Relaxed point defects in SbNbO4 (Pna21)

Each is one defect in a periodic cell, named by the atoms that it adds and removes. Nearby atoms may have rearranged, and its site needn't be the most stable one. Unless it was free, the lattice is the bulk crystal's, which may come from another functional.

Nb in place of one O atom (Nb17O63Sb16, charge +6, atomic moments summing to 0.8 μB), loosely relaxed in r2SCAN:
96
Lattice="-11.1338 0 0 -5.5669 9.8597 0 0 0 -11.9161" pbc="T T T"
Sb -11.223 0.309 -11.896
Sb -8.389 2.25 -11.874
Sb -5.748 5.204 -11.855
Sb -5.732 0.258 -11.827
Sb -14.093 7.151 -11.849
O -9.35 5.766 -10.859
O -12.204 6.631 -10.789
O -3.833 0.828 -10.74
O -9.352 0.892 -10.733
O -6.649 1.661 -10.703
O -0.987 1.737 -10.72
O -3.823 5.713 -10.72
O -6.591 6.635 -10.666
O -10.336 8.315 -9.565
O -7.663 3.846 -9.527
O -15.862 8.57 -9.503
O -13.012 8.915 -9.483
O -7.524 8.938 -9.468
O -4.797 3.489 -9.439
O -13.094 3.994 -9.429
Nb -8.9 0.016 -8.969
Nb -8.832 5.233 -9.039
Nb -6.182 7.531 -8.969
Nb -9.189 9.702 -9.034
Nb -12.322 2.375 -8.875
Nb -11.861 7.206 -8.889
Nb -6.241 2.477 -8.804
Nb -3.603 5.009 -8.837
O -10.764 5.707 -8.585
O -10.666 1.334 -8.351
O -5.31 0.876 -8.289
O -13.561 6.46 -8.298
O -2.612 1.489 -8.189
O -5.182 6.009 -8.242
O -7.918 6.565 -8.188
O -8.153 1.632 -8.062
O -9.173 4.133 -7.343
O -9.194 8.994 -7.071
Nb -9.786 2.448 -6.966
O -11.766 3.211 -7.041
O -6.233 3.228 -6.992
O -3.63 4.2 -6.958
O -11.931 8.112 -7.034
O -6.411 8.276 -6.998
O -14.775 9.172 -7.038
Sb -10.941 9.57 -6.09
Sb -8.16 7.616 -5.974
Sb -5.545 4.748 -5.907
Sb -13.89 7.748 -5.921
Sb -2.945 2.702 -5.755
Sb -5.571 9.644 -5.77
Sb -11.324 4.821 -5.661
Sb -7.519 2.032 -5.167
O -10.246 3.247 -4.959
O -12.987 4.094 -4.772
O -10.085 8.235 -4.81
O -12.933 9.073 -4.758
O -7.323 9.061 -4.781
O -4.555 3.389 -4.703
O -7.231 3.949 -4.654
O -15.693 8.318 -4.71
O -8.8 1.314 -3.685
O -11.737 6.128 -3.73
O -6.231 6.226 -3.667
O -11.678 1.167 -3.601
O -3.402 1.257 -3.563
O -6.252 1.442 -3.622
O -9.001 6.102 -3.623
O -14.561 6.156 -3.556
Nb -10.453 7.398 -3.088
Nb -10.472 2.471 -2.954
Nb -2.15 0.016 -2.925
Nb -7.708 4.924 -2.937
Nb -13.312 4.981 -2.881
Nb -5.008 7.394 -2.908
Nb -13.239 9.704 -2.854
Nb -4.902 2.563 -2.816
O -11.592 3.838 -2.371
O -8.832 3.577 -2.31
O -8.817 8.453 -2.269
O -11.591 8.792 -2.35
O -3.236 3.569 -2.186
O -6 3.923 -2.164
O -14.454 8.509 -2.204
O -6.086 8.753 -2.204
O -7.422 0.859 -1.078
O -1.886 0.899 -1.078
O -10.205 1.6 -1.143
O -4.685 1.611 -1.057
O -13.006 5.866 -1.114
O -7.447 5.872 -1.116
O -4.687 6.507 -1.073
O -10.267 6.576 -1.146
Sb -8.546 7.259 -0.17
Sb -2.945 2.247 -0.01
Sb -11.259 5.241 -0.007

Nb in place of one O atom (Nb17O63Sb16, charge -2, atomic moments summing to 0.8 μB), loosely relaxed in r2SCAN:
96
Lattice="-11.1338 0 0 -5.5669 9.8597 0 0 0 -11.9161" pbc="T T T"
Sb -0.251 0.292 -11.899
Sb -8.572 7.07 -11.847
O -6.534 1.696 -10.767
O -12.155 6.645 -10.826
O -3.746 0.844 -10.733
O -9.39 0.863 -10.717
O -12.114 1.743 -10.7
O -3.774 5.786 -10.702
O -6.572 6.562 -10.727
O -9.294 5.743 -10.54
O -4.655 3.498 -9.459
O -15.864 8.442 -9.457
O -10.255 8.423 -9.543
O -13.108 8.909 -9.55
O -7.485 8.87 -9.502
O -13.05 3.997 -9.439
O -10.214 3.492 -9.181
O -7.454 3.968 -9.196
Nb -11.78 7.478 -9.142
Nb -9.026 0.09 -8.985
Nb -3.352 0.088 -8.999
Nb -6.09 2.413 -9.031
Nb -3.378 5.047 -8.955
Nb -6.166 7.316 -8.99
Nb -11.754 2.473 -8.875
Nb -8.952 4.977 -8.718
O -5.174 0.9 -8.282
O -10.908 5.934 -8.288
O -10.758 0.954 -8.204
O -7.93 1.532 -8.22
O -2.389 1.529 -8.199
O -5.184 5.876 -8.203
O -13.578 6.583 -8.239
O -7.94 6.635 -8.147
O -11.965 8.289 -7.095
O -6.146 3.09 -6.992
O -12.009 3.368 -7.03
O -3.554 4.184 -6.981
O -6.355 8.247 -7.04
O -9.172 9.01 -7.044
O -14.724 9.101 -7.034
Sb -11.4 5.344 -6.356
Sb -7.996 2.443 -6.29
Sb -13.656 7.529 -6.153
Sb -8.117 7.546 -6.163
Sb -2.539 2.725 -5.997
Sb -5.382 4.65 -5.978
Sb -16.468 9.636 -6.015
Sb -10.926 9.635 -6.016
Nb -8.93 4.889 -5.432
O -12.888 8.96 -4.77
O -7.415 8.99 -4.808
O -4.473 3.293 -4.726
O -7.104 3.877 -4.667
O -12.903 4.053 -4.689
O -4.653 8.241 -4.733
O -10.197 8.263 -4.733
O -9.999 3.36 -4.548
O -3.56 1.062 -3.462
O -0.792 1.397 -3.548
O -9.175 5.948 -3.512
O -3.604 5.943 -3.473
O -9.161 0.974 -3.412
O -6.343 1.359 -3.427
O -11.961 6.343 -3.408
O -6.376 6.31 -3.426
Nb -10.523 2.51 -2.994
Nb -4.931 2.487 -3.013
Nb -13.315 4.838 -2.992
Nb -10.499 7.436 -3.007
Nb -4.963 7.452 -3.007
Nb -13.3 9.723 -3.034
Nb -7.711 9.744 -3.041
Nb -7.645 4.762 -2.947
O -8.753 8.354 -2.251
O -3.174 3.394 -2.168
O -14.3 8.28 -2.209
O -5.976 8.895 -2.227
O -8.701 3.349 -2.115
O -11.55 3.98 -2.096
O -5.888 3.957 -2.101
O -11.53 8.871 -2.15
O -1.952 0.857 -1.055
O -4.742 1.613 -1.056
O -7.561 0.808 -1.045
O -10.329 1.657 -1.017
O -13.147 5.723 -1.028
O -7.543 5.676 -0.983
O -10.282 6.483 -1.029
O -4.77 6.549 -1.035
Sb -5.815 0.208 -0.109
Sb -8.587 2.284 -0.12
Sb -3.009 2.269 -0.095
Sb -11.403 5.087 -0.135
Sb -5.78 5.098 -0.08
Sb -14.163 7.188 -0.082

Nb in place of one Sb atom (Nb17O64Sb15, charge +2), loosely relaxed in r2SCAN:
96
Lattice="-11.1338 0 0 -5.5669 9.8597 0 0 0 -11.9161" pbc="T T T"
Sb -8.526 7.131 -11.903
Sb -2.814 2.164 -11.776
O -3.904 0.64 -10.887
O -9.373 0.803 -10.705
O -6.569 1.444 -10.679
O -1.069 1.589 -10.741
O -9.365 5.743 -10.671
O -3.828 5.766 -10.732
O -12.166 6.522 -10.679
O -6.587 6.519 -10.696
O -10.337 3.473 -9.456
O -4.774 3.455 -9.489
O -13.137 3.831 -9.541
O -7.56 3.827 -9.502
O -10.413 8.416 -9.539
O -4.775 8.407 -9.397
O -7.619 8.709 -9.412
O -13.147 8.759 -9.385
Nb -6.178 2.372 -8.956
Nb -3.372 4.977 -9.013
Nb -6.179 7.312 -8.952
Nb -8.953 0.056 -8.938
Nb -11.737 2.384 -8.943
Nb -8.926 4.962 -8.948
Nb -11.762 7.289 -8.924
Nb -9.019 9.843 -8.907
O -2.445 1.454 -8.31
O -10.775 0.927 -8.187
O -5.185 0.925 -8.215
O -7.969 1.497 -8.163
O -10.73 5.848 -8.153
O -5.194 5.81 -8.181
O -13.526 6.369 -8.177
O -7.93 6.362 -8.102
O -11.986 3.303 -7.054
O -3.614 4.098 -7.068
O -6.406 3.308 -7.047
O -9.187 4.047 -7.036
O -6.377 8.175 -6.984
O -9.212 8.983 -7.017
O -14.733 9.054 -6.976
O -11.958 8.163 -6.947
Sb -5.342 4.782 -6.187
Sb -10.897 4.716 -6.079
Sb -8.124 2.684 -6.004
Sb -2.591 2.746 -5.981
Sb -8.108 7.603 -6.015
Sb -16.49 9.643 -6.007
Sb -13.728 7.642 -5.93
Sb -10.981 9.605 -5.934
O -4.579 3.299 -4.872
O -10.136 3.276 -4.791
O -7.419 4.139 -4.762
O -12.952 4.172 -4.775
O -7.341 9.049 -4.775
O -15.668 8.274 -4.731
O -12.864 9.03 -4.686
O -10.147 8.346 -4.601
O -9.13 1.05 -3.468
O -3.54 1.119 -3.468
O -11.92 1.438 -3.5
O -3.58 6.065 -3.476
O -6.416 6.441 -3.456
O -6.277 1.342 -3.416
O -9.189 6.021 -3.431
O -11.964 6.513 -3.36
Nb -4.9 2.606 -3.121
Nb -10.544 2.581 -3.025
Nb -7.714 4.84 -2.99
Nb -13.312 4.92 -2.993
Nb -4.965 7.473 -2.99
Nb -7.722 9.805 -3.021
Nb -10.424 7.415 -2.91
Nb -13.321 9.854 -2.943
O -3.219 3.512 -2.284
O -11.537 4.017 -2.273
O -5.969 4.005 -2.313
O -8.758 3.449 -2.225
O -8.689 8.396 -2.178
O -5.913 8.99 -2.2
O -14.264 8.394 -2.15
O -11.381 8.951 -1.624
O -1.93 0.844 -1.069
O -10.316 1.65 -1.057
O -4.782 1.767 -1.094
O -7.511 0.88 -1.004
O -13.104 5.748 -1.023
O -7.517 5.73 -1.03
O -10.278 6.543 -0.987
O -4.755 6.62 -1.043
Nb -5.659 0.433 -0.21
Sb -0.198 0.156 -0.149
Sb -5.751 5.161 -0.052
Sb -14.128 7.194 -0.063
Sb -8.643 2.242 -0.004
Sb -11.361 5.153 -0.017

Nb in place of one Sb atom (Nb17O64Sb15, charge +1, atomic moments summing to 0.9 μB), loosely relaxed in r2SCAN:
96
Lattice="-11.1338 0 0 -5.5669 9.8597 0 0 0 -11.9161" pbc="T T T"
Sb -2.897 2.191 -11.861
O -3.888 0.663 -10.858
O -9.374 0.812 -10.688
O -6.559 1.466 -10.698
O -1.074 1.582 -10.726
O -9.363 5.745 -10.687
O -3.815 5.761 -10.733
O -12.155 6.537 -10.685
O -6.579 6.533 -10.698
O -10.342 3.47 -9.466
O -4.774 3.465 -9.478
O -13.128 3.848 -9.493
O -7.565 3.824 -9.495
O -10.374 8.39 -9.447
O -4.765 8.406 -9.388
O -7.596 8.733 -9.407
O -13.134 8.77 -9.387
Nb -11.745 2.376 -8.958
Nb -6.178 2.366 -8.973
Nb -8.939 4.962 -8.958
Nb -3.38 4.985 -9
Nb -3.435 0.018 -8.947
Nb -8.952 0.055 -8.933
Nb -11.761 7.286 -8.917
Nb -6.179 7.31 -8.946
O -2.437 1.469 -8.27
O -10.767 0.928 -8.179
O -5.18 0.931 -8.209
O -7.96 1.497 -8.156
O -10.742 5.826 -8.159
O -5.195 5.819 -8.176
O -13.534 6.384 -8.167
O -7.94 6.365 -8.129
O -3.614 4.096 -7.053
O -11.976 3.285 -7.039
O -6.393 3.299 -7.038
O -9.181 4.039 -7.04
O -6.378 8.177 -6.982
O -9.194 9.015 -7.009
O -14.724 9.059 -6.968
O -11.95 8.166 -6.946
Sb -10.898 4.696 -6.074
Sb -5.336 4.756 -6.135
Sb -8.111 2.679 -6.012
Sb -2.593 2.732 -5.978
Sb -8.125 7.622 -6.007
Sb -16.49 9.643 -6.01
Sb -10.959 9.617 -5.958
Sb -13.716 7.647 -5.921
O -10.129 3.266 -4.788
O -4.563 3.304 -4.831
O -7.412 4.148 -4.77
O -12.938 4.159 -4.776
O -7.326 9.035 -4.764
O -15.665 8.271 -4.733
O -12.853 9.028 -4.68
O -10.122 8.334 -4.636
O -3.534 1.112 -3.517
O -11.916 1.433 -3.498
O -3.59 6.035 -3.49
O -6.407 6.423 -3.464
O -9.135 1.036 -3.438
O -6.299 1.369 -3.409
O -9.186 6.04 -3.408
O -11.962 6.499 -3.391
Nb -4.915 2.585 -3.061
Nb -10.534 2.574 -3.018
Nb -13.312 4.913 -3
Nb -7.731 4.859 -2.997
Nb -4.968 7.476 -2.992
Nb -7.729 9.815 -3.019
Nb -10.466 7.46 -2.921
Nb -13.319 9.828 -2.916
O -3.187 3.501 -2.261
O -11.525 4.022 -2.283
O -5.971 4.008 -2.296
O -8.754 3.449 -2.233
O -14.28 8.342 -2.171
O -8.71 8.414 -2.17
O -5.922 8.971 -2.204
O -11.446 8.961 -1.792
O -1.926 0.854 -1.078
O -4.653 1.727 -1.115
O -7.601 0.813 -1.008
O -10.339 1.672 -1.038
O -7.525 5.747 -1.034
O -13.099 5.761 -1.035
O -10.295 6.573 -0.996
O -4.759 6.604 -1.046
Nb -5.688 0.377 -0.212
Sb -0.219 0.185 -0.121
Sb -5.772 5.162 -0.053
Sb -14.137 7.195 -0.072
Sb -8.628 2.222 -0.017
Sb -11.359 5.165 -0.024
Sb -8.547 7.154 -0.003

Sb in place of one O atom (Nb16O63Sb17, charge +1), loosely relaxed in r2SCAN:
96
Lattice="-11.1338 0 0 -5.5669 9.8597 0 0 0 -11.9161" pbc="T T T"
Sb -0.249 0.279 -11.912
O -9.41 5.653 -11.03
O -12.138 6.665 -10.78
O -9.315 0.914 -10.65
O -3.72 0.85 -10.728
O -6.483 1.556 -10.703
O -11.982 1.745 -10.631
O -3.73 5.791 -10.639
O -6.784 6.316 -10.452
O -7.418 3.809 -9.517
O -15.789 8.428 -9.495
O -10.299 8.542 -9.52
O -13.071 8.846 -9.524
O -7.396 8.875 -9.502
O -4.6 3.473 -9.42
O -12.942 3.965 -9.357
Nb -8.515 5.318 -9.335
Nb -3.319 0.023 -9.052
Nb -8.868 0.079 -8.978
Nb -6.037 2.372 -9.015
Nb -3.295 5.008 -8.952
Nb -11.661 7.331 -9.006
O -10.128 3.459 -8.863
Nb -6.054 7.356 -8.935
Nb -11.758 2.345 -8.828
O -10.433 6.005 -8.585
O -2.346 1.503 -8.168
O -13.394 6.462 -8.162
O -10.712 0.885 -8.111
O -5.064 0.939 -8.128
O -7.777 1.434 -8.097
O -5.069 5.902 -8.094
O -7.844 6.648 -8.112
Sb -9.282 4.01 -7.079
O -9.093 8.985 -7.06
O -6.197 3.237 -7.034
O -3.552 4.145 -6.951
O -11.901 8.236 -7.048
O -6.301 8.255 -7.004
O -14.676 9.052 -7.003
O -12.107 3.174 -6.816
Sb -5.294 4.76 -6.073
Sb -13.63 7.602 -6.064
Sb -10.79 9.638 -6.122
Sb -7.599 2.164 -5.969
Sb -2.734 2.561 -5.985
Sb -8.05 7.595 -6.041
Sb -16.4 9.685 -6.039
Sb -11.55 4.835 -5.715
O -7.44 3.945 -4.777
O -10.148 8.145 -4.838
O -7.42 9.067 -4.756
O -4.663 3.291 -4.736
O -15.752 8.23 -4.731
O -12.962 8.986 -4.732
O -13.153 3.96 -4.623
O -10.488 3.652 -4.484
O -11.951 6.185 -3.567
O -9.177 1.12 -3.54
O -9.158 5.997 -3.516
O -6.403 6.291 -3.544
O -3.621 1.082 -3.423
O -6.434 1.421 -3.402
O -0.822 1.389 -3.428
O -3.642 5.978 -3.376
Nb -7.791 4.816 -3.112
Nb -10.606 7.434 -3.102
Nb -5.02 2.521 -2.994
Nb -5.037 7.456 -3.02
Nb -13.407 9.763 -3.023
Nb -7.741 9.811 -3.015
Nb -10.574 2.584 -2.95
Nb -13.4 4.849 -2.839
O -11.613 8.847 -2.301
O -8.806 3.436 -2.169
O -6.029 3.999 -2.161
O -8.84 8.34 -2.226
O -14.433 8.391 -2.198
O -6.085 8.843 -2.184
O -3.303 3.416 -2.087
O -11.692 3.899 -2.039
O -10.417 6.562 -1.157
O -7.547 5.821 -1.133
O -7.552 0.763 -1.031
O -1.975 0.859 -0.999
O -10.304 1.641 -1.006
O -4.793 1.651 -1.02
O -13.177 5.805 -1.026
O -4.841 6.601 -0.977
Sb -8.685 7.26 -0.324
Sb -5.896 5.101 -0.19
Sb -5.796 0.173 -0.093
Sb -8.554 2.244 -0.103
Sb -3.059 2.305 -0.107
Sb -11.38 5.157 -0.023
Sb -14.201 7.214 -0.014

Sb in place of one O atom (Nb16O63Sb17, charge +3), loosely relaxed in r2SCAN:
96
Lattice="-11.1338 0 0 -5.5669 9.8597 0 0 0 -11.9161" pbc="T T T"
Sb -5.582 5.289 -11.847
O -3.821 0.794 -10.718
O -9.302 5.65 -10.719
O -3.754 5.855 -10.676
O -12.125 6.527 -10.736
O -6.586 1.543 -10.609
O -0.961 1.512 -10.647
O -6.554 6.534 -10.646
Sb -9.067 2.192 -10.495
O -10.395 3.384 -9.527
O -7.853 3.514 -9.488
O -4.831 3.598 -9.5
O -15.894 8.493 -9.483
O -13.184 8.758 -9.548
O -13.112 3.856 -9.417
O -10.405 8.45 -9.433
O -7.583 8.726 -9.41
Nb -11.832 7.306 -8.991
Nb -9.017 9.817 -8.992
Nb -11.923 2.224 -8.873
Nb -6.117 2.401 -8.867
Nb -9.057 5.038 -8.874
Nb -3.362 4.977 -8.944
Nb -6.112 7.372 -8.915
Nb -14.468 9.772 -8.629
O -10.749 5.846 -8.286
O -2.429 1.428 -8.154
O -7.882 6.289 -8.198
O -10.691 0.945 -8.149
O -5.103 1 -8.139
O -5.13 5.91 -8.128
O -13.51 6.426 -8.136
O -7.815 1.316 -8.021
O -6.435 3.381 -7.063
O -12 3.199 -6.954
O -9.257 4.058 -7.004
O -3.612 4.089 -7.038
O -11.985 8.188 -7.005
O -6.415 8.177 -6.978
O -9.206 8.99 -7.017
O -14.787 8.916 -6.882
Sb -5.346 4.776 -6.1
Sb -2.632 2.665 -5.967
Sb -8.205 7.597 -5.982
Sb -10.943 9.608 -5.99
Sb -8.2 2.742 -5.907
Sb -10.994 4.592 -5.892
Sb -13.636 7.536 -5.917
Sb -5.469 9.58 -5.867
O -4.554 3.305 -4.824
O -7.358 4.208 -4.809
O -7.325 8.988 -4.764
O -10.09 3.257 -4.698
O -12.93 4.071 -4.73
O -15.696 8.232 -4.667
O -10.114 8.211 -4.749
O -12.885 9.004 -4.74
O -6.341 1.388 -3.564
O -9.221 5.969 -3.563
O -3.599 1.006 -3.53
O -9.143 1.068 -3.473
O -0.845 1.403 -3.495
O -12.005 6.351 -3.501
O -3.627 5.956 -3.385
O -6.365 6.423 -3.444
Nb -4.918 2.513 -3.105
Nb -7.705 5.062 -3.109
Nb -13.327 4.833 -2.96
Nb -10.593 7.443 -2.987
Nb -7.801 9.735 -2.996
Nb -13.284 9.84 -3.005
Nb -10.582 2.429 -2.868
Nb -4.875 7.505 -2.91
O -6.034 3.873 -2.34
O -3.196 3.366 -2.205
O -8.696 3.479 -2.212
O -11.537 3.998 -2.213
O -8.759 8.291 -2.249
O -14.291 8.399 -2.19
O -11.538 8.882 -2.2
O -5.99 8.938 -2.18
O -7.434 0.926 -1.116
O -10.497 1.609 -1.071
O -7.468 5.734 -1.052
O -10.309 6.498 -1.074
O -2.076 0.748 -1.046
O -4.804 1.653 -1.036
O -13.111 5.723 -1.037
O -4.696 6.75 -0.961
Sb -7.503 2.932 -0.725
Sb -0.323 0.133 -0.208
Sb -3.08 2.228 -0.089
Sb -11.36 5.061 -0.111
Sb -8.568 7.078 -0.05
Sb -5.788 0.187 -0.009
Sb -14.002 7.238 -0.025

Sb in place of one O atom (Nb16O63Sb17, charge +5), loosely relaxed in r2SCAN:
96
Lattice="-11.1338 0 0 -5.5669 9.8597 0 0 0 -11.9161" pbc="T T T"
Sb -0.164 0.27 -11.858
Sb -8.532 2.168 -11.866
O -9.349 5.663 -10.752
O -6.537 6.574 -10.818
O -9.371 0.762 -10.66
O -3.742 0.828 -10.733
O -6.558 1.634 -10.741
O -12.062 6.603 -10.715
O -12.063 1.67 -10.615
O -3.828 5.911 -10.64
O -13.08 4.163 -9.672
O -12.808 8.902 -9.572
O -4.631 3.506 -9.462
O -7.432 3.946 -9.504
O -10.232 3.366 -9.413
O -10.124 8.313 -9.417
O -7.357 8.998 -9.323
O -15.988 8.611 -9.231
Nb -11.988 2.829 -9.072
Nb -6.336 7.152 -9.066
Nb -3.607 0.082 -9.012
Nb -6.13 2.501 -9.049
Nb -8.98 4.899 -9.032
Nb -3.523 5.181 -8.942
Nb -11.657 7.234 -8.942
Nb -14.227 9.812 -8.945
O -7.934 1.584 -8.26
O -7.969 6.46 -8.323
O -5.129 0.983 -8.222
O -2.226 1.441 -8.222
O -10.719 5.776 -8.218
O -5.181 5.926 -8.152
O -13.483 6.532 -8.243
Sb -0.483 0.052 -8.08
O -11.935 3.299 -7.054
O -6.321 3.282 -7.057
O -14.512 9.2 -7.085
O -9.107 4.083 -7.017
O -3.573 4.178 -7
O -11.867 8.162 -7
O -6.404 8.3 -7.032
O -9.118 9.138 -6.948
Sb -8.039 2.621 -6.128
Sb -13.715 7.699 -6.078
Sb -2.617 2.745 -5.966
Sb -10.838 4.65 -5.974
Sb -5.351 4.698 -5.959
Sb -10.891 9.61 -5.971
Sb -8.065 7.771 -5.909
Sb -10.846 0.278 -4.987
O -4.534 3.261 -4.763
O -7.304 4.052 -4.795
O -10.168 3.204 -4.729
O -12.901 4.081 -4.728
O -10.052 8.243 -4.714
O -12.857 8.986 -4.71
O -7.25 9.163 -4.664
O -15.691 8.33 -4.618
O -9.29 0.871 -3.658
O -3.677 5.917 -3.552
O -6.442 6.339 -3.561
O -11.793 1.276 -3.486
O -9.231 5.916 -3.519
O -12.018 6.358 -3.468
O -3.625 1.047 -3.424
O -6.476 1.447 -3.428
Nb -7.754 4.884 -3.11
Nb -5.025 2.507 -3.011
Nb -13.404 4.874 -3.016
Nb -10.587 7.418 -3.016
Nb -5.03 7.418 -2.951
Nb -13.329 9.725 -2.993
Nb -10.438 2.663 -2.861
Nb -7.818 9.805 -2.834
O -8.706 3.346 -2.28
O -3.218 3.405 -2.167
O -11.578 3.966 -2.218
O -5.962 4.021 -2.213
O -14.319 8.286 -2.194
O -8.777 8.308 -2.169
O -6.022 8.815 -2.17
O -11.551 8.907 -2.213
O -4.798 1.653 -1.063
O -7.577 5.723 -1.115
O -10.356 6.541 -1.087
O -4.747 6.501 -1.088
O -7.574 0.741 -1.031
O -1.947 0.896 -1.045
O -10.285 1.645 -1.013
O -13.149 5.744 -1.042
Sb -3.079 2.324 -0.163
Sb -5.855 5.044 -0.242
Sb -5.817 0.163 -0.13
Sb -11.412 5.157 -0.06
Sb -8.633 7.146 -0.135
Sb -14.176 7.218 -0.137

Sb in place of one O atom (Nb16O63Sb17, charge -1), loosely relaxed in r2SCAN:
96
Lattice="-11.1338 0 0 -5.5669 9.8597 0 0 0 -11.9161" pbc="T T T"
Sb -0.265 0.286 -11.867
O -3.815 0.887 -10.757
O -9.249 5.827 -10.834
O -12.135 6.669 -10.801
O -6.512 6.694 -10.772
O -9.373 0.85 -10.691
O -6.553 1.608 -10.718
O -12.088 1.733 -10.657
O -3.749 5.769 -10.687
O -10.245 8.451 -9.508
O -13.059 8.891 -9.505
O -7.442 8.975 -9.508
O -4.647 3.448 -9.417
O -7.429 3.871 -9.38
O -13.014 4.007 -9.388
O -15.858 8.467 -9.383
O -10.23 3.476 -9.326
Nb -3.362 0.092 -9.058
Nb -8.985 4.931 -9.143
Nb -6.102 2.392 -9.008
Nb -11.697 7.363 -9.048
Nb -14.557 9.844 -8.998
Nb -11.78 2.39 -8.857
Nb -3.346 5.031 -8.93
Nb -6.253 7.283 -8.945
O -10.72 5.913 -8.365
O -7.977 6.619 -8.406
O -5.188 0.85 -8.182
O -2.408 1.586 -8.222
O -5.198 5.864 -8.184
O -13.511 6.536 -8.2
O -10.729 0.989 -8.136
O -7.907 1.473 -8.105
O -9.119 9.12 -7.05
O -3.555 4.164 -6.994
O -11.928 8.243 -7.048
O -6.35 8.287 -7.002
O -14.687 9.067 -6.969
O -6.101 3.023 -6.947
O -11.98 3.286 -6.934
Sb -8.558 4.664 -6.406
Sb -10.872 9.699 -6.155
Sb -7.762 2.075 -6.128
Sb -13.651 7.569 -6.084
Sb -2.643 2.666 -5.978
Sb -5.372 4.665 -5.998
Sb -8.108 7.77 -5.961
Sb -16.434 9.666 -5.987
Sb -11.283 4.884 -5.874
O -4.409 3.267 -4.783
O -10.098 8.205 -4.822
O -13.039 4.046 -4.691
O -15.752 8.245 -4.714
O -12.97 8.921 -4.711
O -7.35 9.171 -4.742
O -10.499 3.529 -4.538
O -6.794 3.647 -4.252
O -11.857 6.199 -3.552
O -9.163 1.094 -3.486
O -9.063 5.943 -3.47
O -6.357 6.299 -3.511
O -3.65 1.125 -3.423
O -6.334 1.246 -3.388
O -0.823 1.428 -3.386
O -3.574 6.011 -3.444
Nb -5.146 2.635 -3.075
Nb -10.519 7.436 -3.065
Nb -2.24 0.038 -2.967
Nb -10.537 2.576 -2.951
Nb -5.018 7.488 -2.973
Nb -13.364 9.739 -3.021
Nb -7.674 4.816 -2.937
Nb -13.363 4.852 -2.95
O -8.794 8.371 -2.266
O -3.292 3.426 -2.182
O -14.391 8.367 -2.159
O -11.612 8.758 -2.239
O -6.059 8.854 -2.183
O -8.791 3.424 -2.116
O -11.638 3.953 -2.027
O -5.96 4.008 -1.936
O -4.824 1.673 -1.076
O -13.123 5.8 -1.052
O -7.5 5.79 -1.065
O -10.303 6.557 -1.114
O -7.569 0.788 -1.032
O -2.014 0.872 -1.007
O -10.34 1.648 -0.982
O -4.744 6.535 -1.041
Sb -3.117 2.337 -0.165
Sb -8.563 7.248 -0.162
Sb -5.805 0.223 -0.089
Sb -8.592 2.242 -0.078
Sb -11.381 5.159 -0.134
Sb -5.794 5.156 -0.021
Sb -14.173 7.202 -0.04

Sb in place of one O atom (Nb16O63Sb17, charge -3), loosely relaxed in r2SCAN:
96
Lattice="-11.1338 0 0 -5.5669 9.8597 0 0 0 -11.9161" pbc="T T T"
Sb -6.353 9.54 -11.897
Sb -9.231 0.147 -11.317
O -3.757 0.724 -10.764
O -6.47 1.769 -10.781
O -9.4 5.696 -10.759
O -1.14 1.445 -10.684
O -12.122 6.412 -10.69
O -3.771 5.734 -10.645
O -6.597 6.529 -10.643
O -12.995 3.799 -9.459
O -10.25 3.408 -9.441
O -4.667 3.463 -9.435
O -7.491 3.936 -9.415
O -10.282 8.362 -9.344
O -7.53 8.791 -9.319
O -4.791 8.342 -9.219
O -13.101 8.694 -9.184
Nb -11.654 2.214 -9.021
Nb -6.177 2.431 -8.996
Nb -9.012 4.984 -9
Nb -3.401 0.057 -8.945
Nb -3.276 4.877 -8.947
Nb -6.182 7.222 -8.852
Nb -11.79 7.344 -8.944
Nb -9.033 0.116 -8.68
O -5.187 0.941 -8.242
O -7.918 1.563 -8.192
O -2.382 1.492 -8.128
O -10.748 5.757 -8.144
O -5.161 5.759 -8.126
O -8.007 6.437 -8.11
O -13.486 6.31 -8.038
O -10.759 0.87 -7.843
O -11.899 3.257 -7.03
O -6.325 3.302 -6.993
O -3.556 4 -7.024
O -9.128 4.1 -7.042
O -9.161 9.06 -6.957
O -11.871 8.072 -6.885
O -6.392 8.104 -6.889
O -14.763 8.922 -6.856
Sb -2.454 2.623 -6.068
Sb -10.869 4.734 -6.139
Sb -5.259 4.718 -6.083
Sb -13.636 7.521 -5.962
Sb -8.195 7.561 -6.043
Sb -10.958 9.638 -5.998
Sb -8.12 2.759 -5.945
Sb -16.516 9.584 -5.92
O -10.036 3.304 -4.848
O -12.956 4.129 -4.812
O -7.35 4.27 -4.836
O -12.88 9.04 -4.789
O -4.533 3.339 -4.728
O -10.149 8.319 -4.687
O -7.391 8.912 -4.683
O -15.683 8.219 -4.638
O -6.325 1.454 -3.789
O -9.156 1.09 -3.608
O -0.871 1.392 -3.58
O -3.642 0.997 -3.513
O -9.173 6.107 -3.499
O -6.325 6.431 -3.462
O -12.037 6.479 -3.47
O -3.579 6.022 -3.324
Nb -7.72 0.035 -3.075
Nb -10.574 2.516 -3.075
Nb -7.717 5.022 -3.079
Nb -5.004 2.556 -3.039
Nb -13.306 4.795 -3.027
Nb -10.595 7.502 -2.986
Nb -7.791 9.807 -3.027
Nb -4.889 7.503 -2.904
O -8.681 3.533 -2.399
O -11.493 4.09 -2.444
O -3.175 3.368 -2.284
O -6.002 3.986 -2.271
O -14.273 8.5 -2.24
O -11.524 9.021 -2.212
O -8.776 8.378 -2.077
O -5.985 8.928 -2.074
O -7.315 1.233 -1.385
O -10.277 2.039 -1.251
O -1.989 0.906 -1.127
O -4.712 1.651 -1.083
O -7.542 5.87 -1.063
O -10.398 6.571 -1.069
O -13.074 5.509 -1.022
O -4.756 6.641 -0.941
Sb -8.527 2.595 -0.376
Sb -5.895 0.31 -0.15
Sb -11.279 5.066 -0.051
Sb -8.659 7.275 -0.103
Sb -3.012 2.211 -0.015
Sb -5.844 5.21 -0.018
Sb -14.004 7.012 -0.003
